Relaxed surfaces of PbZn10Sn (I41/amd)

Miller indices refer to the conventional cell with roughly a = 10.8 Å, c = 6.9 Å. A slab's termination, or an adsorbate's site, needn't be the most stable one. Unless it was free, the lattice is the bulk crystal's, which may come from another functional.

A (110) slab (8 Pb, 8 Sn and 80 Zn atoms), relaxed in r2SCAN with the first 44 atoms held:
96
Lattice="6.7763 0 0 0 15.6094 0 0 0 30.0294" pbc="T T F"
Zn 1.247 4.6 11.834
Zn 0.447 7.107 11.834
Zn 4.636 12.405 11.834
Zn 3.835 14.911 11.834
Zn 5.529 5.132 12.365
Zn 2.942 6.575 12.365
Zn 2.141 12.937 12.365
Zn 6.33 14.379 12.365
Zn 1.694 0 13.064
Zn 3.388 3.902 13.064
Zn 5.082 7.805 13.064
Zn 0 11.707 13.064
Zn 3.835 1.23 13.762
Zn 1.247 2.672 13.762
Zn 0.447 9.035 13.762
Zn 4.636 10.477 13.762
Zn 6.33 0.698 14.293
Zn 5.529 3.204 14.293
Zn 2.942 8.503 14.293
Zn 2.141 11.009 14.293
Pb 0.847 5.854 15.015
Sn 4.235 5.854 15.015
Sn 0.847 13.658 15.015
Pb 4.235 13.658 15.015
Zn 2.141 0.698 15.736
Zn 2.942 3.204 15.736
Zn 5.529 8.503 15.736
Zn 6.33 11.009 15.736
Zn 4.636 1.23 16.268
Zn 0.447 2.672 16.268
Zn 1.247 9.035 16.268
Zn 3.835 10.477 16.268
Zn 0 0 16.966
Zn 5.082 3.902 16.966
Zn 3.388 7.805 16.966
Zn 1.694 11.707 16.966
Zn 2.942 5.132 17.664
Zn 5.529 6.575 17.664
Zn 6.33 12.937 17.664
Zn 2.141 14.379 17.664
Zn 0.447 4.6 18.196
Zn 1.247 7.107 18.196
Zn 3.835 12.405 18.196
Zn 4.636 14.911 18.196
Sn 4.235 13.658 7.217
Pb 0.847 13.658 7.68
Zn 5.542 0.625 8.213
Zn 2.929 11.082 8.213
Zn 1.154 1.377 8.354
Zn 3.565 2.332 8.405
Zn 4.905 9.375 8.405
Zn 0.54 10.33 8.354
Zn 5.997 3.13 8.474
Zn 2.473 8.577 8.474
Zn 1.564 3.897 8.998
Zn 0.13 7.81 8.998
Zn 5.249 11.8 9.002
Zn 3.222 15.516 9.002
Zn 3.983 4.632 9.281
Zn 4.487 7.075 9.281
Zn 6.397 5.363 9.746
Zn 2.074 6.344 9.746
Zn 3.002 13.043 9.911
Zn 5.468 14.273 9.911
Zn 0.529 12.322 10.46
Zn 1.165 14.995 10.46
Sn 2.265 2.002 11.085
Sn 6.205 9.705 11.085
Pb 5.401 2.193 11.311
Pb 3.069 9.514 11.311
Pb 2.013 1.71 18.718
Pb 6.458 9.997 18.718
Sn 5.653 1.9 18.944
Sn 2.817 9.807 18.944
Zn 4.553 4.517 19.569
Zn 3.917 7.19 19.569
Zn 2.08 5.238 20.118
Zn 6.39 6.469 20.118
Zn 5.462 13.168 20.283
Zn 3.009 14.149 20.283
Zn 1.099 12.437 20.749
Zn 0.595 14.879 20.749
Zn 4.952 0.005 21.032
Zn 6.61 3.996 21.027
Zn 1.861 7.711 21.027
Zn 3.518 11.702 21.032
Zn 2.609 0.773 21.556
Zn 0.177 1.571 21.624
Zn 1.517 10.136 21.624
Zn 5.861 10.934 21.556
Zn 4.542 2.525 21.675
Zn 3.928 9.182 21.675
Zn 2.154 3.277 21.817
Zn 6.317 8.43 21.817
Pb 4.235 5.854 22.349
Sn 0.847 5.854 22.812

A (110) slab (4 Pb, 4 Sn and 40 Zn atoms), relaxed in r2SCAN with the first 20 atoms held:
48
Lattice="6.7763 0 0 3.3882 7.8047 0 0 0 29.3081" pbc="T T F"
Zn 8.024 4.6 11.834
Zn 7.223 7.107 11.834
Zn 5.529 5.132 12.365
Zn 2.942 6.575 12.365
Zn 1.694 0 13.064
Zn 3.388 3.902 13.064
Zn 3.835 1.23 13.762
Zn 1.247 2.672 13.762
Zn 6.33 0.698 14.293
Zn 5.529 3.204 14.293
Sn 4.235 5.854 15.015
Pb 7.623 5.854 15.015
Zn 2.141 0.698 15.736
Zn 2.942 3.204 15.736
Zn 4.636 1.23 16.268
Zn 7.223 2.672 16.268
Zn 0 0 16.966
Zn 5.082 3.902 16.966
Zn 2.942 5.132 17.664
Zn 5.529 6.575 17.664
Sn 7.623 5.854 7.182
Pb 4.235 5.854 7.627
Zn 5.69 0.683 8.207
Zn 6.169 3.219 8.207
Zn 1.316 1.429 8.36
Zn 3.766 2.473 8.36
Zn 1.749 3.946 8.965
Zn 6.722 7.761 8.965
Zn 6.395 5.241 9.876
Zn 8.852 6.466 9.876
Zn 3.893 4.518 10.375
Zn 4.578 7.189 10.375
Sn 2.541 1.951 11.046
Pb 5.929 1.951 11.2
Zn 7.22 4.608 18.15
Zn 8.026 7.099 18.15
Pb 2.541 1.951 18.558
Sn 5.929 1.951 18.883
Zn 8.817 5.363 20.17
Zn 6.43 6.344 20.17
Zn 4.422 4.596 20.382
Zn 4.049 7.111 20.382
Zn 6.787 3.941 20.963
Zn 8.46 7.766 20.963
Zn 2.726 0.704 21.443
Zn 2.356 3.198 21.443
Zn 7.12 1.514 21.611
Zn 4.739 2.388 21.611

A (210) slab (10 Pb, 10 Sn and 100 Zn atoms), relaxed in r2SCAN with the first 36 atoms held:
120
Lattice="6.7763 0 0 0 24.6806 0 0 0 26.4723" pbc="T T F"
Zn 1.247 0.946 11.095
Zn 4.636 7.131 11.066
Zn 2.141 13.286 11.095
Zn 5.529 19.471 11.066
Zn 6.33 5.09 11.185
Zn 3.835 17.43 11.185
Zn 3.835 4.753 11.858
Zn 6.33 17.094 11.858
Zn 3.388 0 12.146
Zn 0 12.34 12.146
Zn 0.447 7.587 12.434
Zn 2.942 19.927 12.434
Zn 2.942 7.251 13.107
Zn 0.447 19.591 13.107
Zn 1.247 5.209 13.227
Zn 4.636 11.394 13.197
Zn 2.141 17.55 13.227
Zn 5.529 23.735 13.197
Sn 2.541 2.468 13.38
Pb 5.929 2.468 13.38
Zn 5.082 8.638 13.38
Sn 0.847 14.808 13.38
Pb 4.235 14.808 13.38
Zn 5.082 20.979 13.38
Zn 2.141 12.067 13.534
Zn 1.247 24.407 13.534
Zn 5.529 5.882 13.563
Zn 4.636 18.222 13.563
Zn 0.447 10.026 13.653
Zn 2.942 22.366 13.653
Zn 2.942 9.689 14.326
Zn 0.447 22.03 14.326
Zn 3.388 4.936 14.614
Zn 0 17.276 14.614
Zn 3.835 0.183 14.902
Zn 6.33 12.523 14.902
Zn 6.589 2.937 7.764
Zn 3.576 15.277 7.764
Sn 1.501 5.102 7.951
Sn 1.887 17.442 7.951
Zn 2.786 10.278 8.085
Zn 0.602 22.618 8.085
Zn 0.761 12.063 8.241
Zn 2.627 24.403 8.241
Zn 0.351 9.523 8.286
Zn 5.14 11.193 8.321
Zn 3.038 21.863 8.286
Zn 5.024 23.533 8.321
Zn 4.594 1.469 8.417
Pb 4.895 5.237 8.439
Zn 5.57 13.81 8.417
Pb 5.27 17.577 8.439
Zn 0.208 0.463 8.505
Zn 4.732 8.543 8.494
Zn 3.181 12.803 8.505
Zn 5.433 20.884 8.494
Zn 2.15 2.232 8.633
Zn 2.338 7.793 8.577
Zn 1.238 14.572 8.633
Zn 1.05 20.133 8.577
Zn 0.013 7.256 9.532
Zn 3.375 19.596 9.532
Zn 6.162 2.701 10.355
Zn 4.003 15.041 10.355
Zn 1.703 3.828 10.613
Zn 1.685 16.169 10.613
Zn 5.53 0.261 10.792
Zn 3.68 2.211 10.751
Zn 2.104 6.398 10.766
Zn 4.634 12.601 10.792
Zn 6.485 14.551 10.751
Zn 1.284 18.738 10.766
Sn 5.705 9.907 10.897
Sn 4.459 22.248 10.897
Pb 2.094 10.203 11.134
Pb 1.294 22.543 11.134
Pb 1.174 6.875 15.662
Zn 3.889 12.05 15.665
Pb 2.214 19.215 15.662
Zn 6.276 24.391 15.665
Zn 1.278 3.895 15.762
Sn 4.383 7.317 15.804
Zn 2.11 16.235 15.762
Sn 5.781 19.658 15.804
Zn 1.59 1.224 15.863
Zn 3.747 2.71 15.935
Zn 5.552 4.63 15.937
Zn 1.799 13.564 15.863
Zn 6.418 15.05 15.935
Zn 4.612 16.971 15.937
Zn 5.696 10.106 16.021
Zn 1.391 10.965 15.989
Zn 4.468 22.447 16.021
Zn 1.997 23.305 15.989
Zn 6.208 2.307 16.88
Zn 3.956 14.647 16.88
Zn 3.38 10.028 17.323
Zn 0.008 22.368 17.323
Zn 0.917 9.277 17.746
Zn 2.472 21.617 17.746
Pb 3.832 0.592 18.086
Zn 1.905 2.78 18.143
Pb 6.333 12.933 18.086
Zn 1.483 15.12 18.143
Zn 5.308 8.619 18.221
Zn 4.856 20.959 18.221
Zn 4.366 3.594 18.323
Zn 0.028 4.491 18.311
Zn 5.799 15.934 18.323
Zn 3.36 16.832 18.311
Sn 0.542 0.268 18.428
Sn 2.846 12.609 18.428
Zn 4.851 6.081 18.534
Zn 2.9 7.771 18.463
Zn 5.313 18.421 18.534
Zn 0.489 20.111 18.463
Zn 2.417 5.266 18.604
Zn 0.971 17.607 18.604
Zn 0.454 6.973 18.706
Zn 2.934 19.313 18.706

A (310) slab (6 Pb, 6 Sn and 60 Zn atoms), relaxed in r2SCAN with the first 28 atoms held:
72
Lattice="6.7763 0 0 3.3882 17.4518 0 0 0 24.8064" pbc="T T F"
Zn 2.942 9.9 10.616
Sn 2.541 2.618 10.7
Pb 5.929 2.618 10.7
Zn 6.33 12.787 10.785
Zn 8.917 16.664 11.002
Zn 4.636 17.378 11.24
Zn 3.835 12.549 11.499
Zn 3.388 5.236 11.573
Zn 8.47 13.961 11.573
Zn 6.33 15.374 11.647
Zn 5.529 10.545 11.906
Zn 8.024 11.259 12.144
Sn 4.235 7.853 12.446
Pb 7.623 7.853 12.446
Zn 3.835 15.136 12.361
Zn 3.835 0.571 12.53
Zn 1.247 4.448 12.747
Zn 5.529 5.161 12.985
Zn 6.33 0.333 13.244
Zn 1.694 1.745 13.318
Zn 3.388 10.471 13.318
Zn 3.835 3.157 13.392
Zn 8.024 15.781 13.651
Zn 5.529 16.495 13.889
Zn 6.33 2.92 14.106
Sn 2.541 13.089 14.191
Pb 5.929 13.089 14.191
Zn 2.942 5.806 14.275
Sn 6.136 9.511 7.224
Pb 2.907 9.01 7.585
Zn 6.238 2.513 7.714
Zn 4.27 4.239 7.708
Zn 2.335 5.934 7.81
Zn 1.834 3.43 7.869
Zn 6.663 5.044 7.987
Zn 4.794 6.774 7.964
Zn 3.774 1.767 8.088
Zn 6.721 11.995 8.243
Zn 1.351 0.906 8.533
Zn 5.719 0.174 8.69
Sn 7.436 14.615 8.77
Zn 7.24 7.461 8.868
Zn 4.564 11.319 9.228
Pb 3.848 14.654 9.254
Zn 8.867 12.155 9.561
Zn 6.735 17.225 9.68
Zn 5.13 8.699 9.857
Zn 7.287 9.997 9.928
Zn 2.93 7.256 9.986
Zn 1.211 5.253 10.264
Zn 5.534 5.978 10.427
Zn 5.573 9.782 14.325
Zn 7.993 10.349 14.53
Zn 3.263 16.036 15.193
Zn 5 6.952 15.316
Zn 2.156 3.569 15.359
Zn 7.314 5.783 15.367
Zn 4.682 4.394 15.607
Zn 2.568 7.721 15.807
Pb 4.76 1.421 16.096
Zn 6.946 8.345 16.107
Sn 1.209 0.992 16.235
Zn 7.951 14.948 16.252
Zn 5.54 15.742 16.347
Zn 6.783 3.532 16.631
Zn 4.514 9.16 16.619
Zn 6.47 10.813 16.789
Zn 3.589 14.108 16.835
Zn 2.116 9.923 16.921
Zn 8.408 12.44 16.949
Zn 4.058 11.624 17.101
Zn 6.039 13.365 17.164

A (100) slab (4 Pb, 4 Sn and 40 Zn atoms), relaxed in r2SCAN with the first 14 atoms held:
48
Lattice="6.7763 0 0 0 11.0375 0 0 0 25.4575" pbc="T T F"
Zn 2.141 0.376 11.365
Zn 2.141 5.143 11.365
Zn 4.636 5.895 11.365
Zn 4.636 10.661 11.365
Zn 0 0 12.729
Sn 0.847 2.759 12.729
Pb 4.235 2.759 12.729
Zn 0 5.519 12.729
Pb 2.541 8.278 12.729
Sn 5.929 8.278 12.729
Zn 2.141 0.376 14.092
Zn 2.141 5.143 14.092
Zn 4.636 5.895 14.092
Zn 4.636 10.661 14.092
Sn 4.286 8.216 7.286
Pb 1.119 8.789 7.499
Zn 3.342 10.813 7.563
Zn 1.284 0.44 8.638
Zn 5.52 10.542 8.605
Zn 5.414 5.948 8.762
Zn 1.071 5.056 8.861
Zn 5.893 3.482 9.242
Zn 3.52 4.224 9.332
Zn 3.869 1.575 9.375
Zn 2.921 6.762 9.403
Zn 1.575 2.714 9.771
Zn 2.827 9.338 9.912
Zn 5.046 8.243 10.014
Zn 6.323 1.271 10.34
Zn 0.456 6.97 10.438
Zn 0.38 9.668 10.434
Zn 6.32 1.451 15.019
Zn 6.397 4.149 15.024
Zn 0.454 6.789 15.117
Zn 1.73 2.724 15.443
Zn 3.95 3.819 15.546
Zn 5.201 8.233 15.686
Zn 3.855 1.243 16.054
Zn 2.907 7.094 16.083
Zn 3.256 9.743 16.126
Zn 0.883 9.001 16.216
Zn 5.705 10.575 16.596
Zn 1.362 0.43 16.695
Zn 5.492 5.959 16.819
Zn 1.257 5.023 16.852
Zn 3.434 5.294 17.894
Pb 5.657 3.271 17.959
Sn 2.491 2.697 18.171
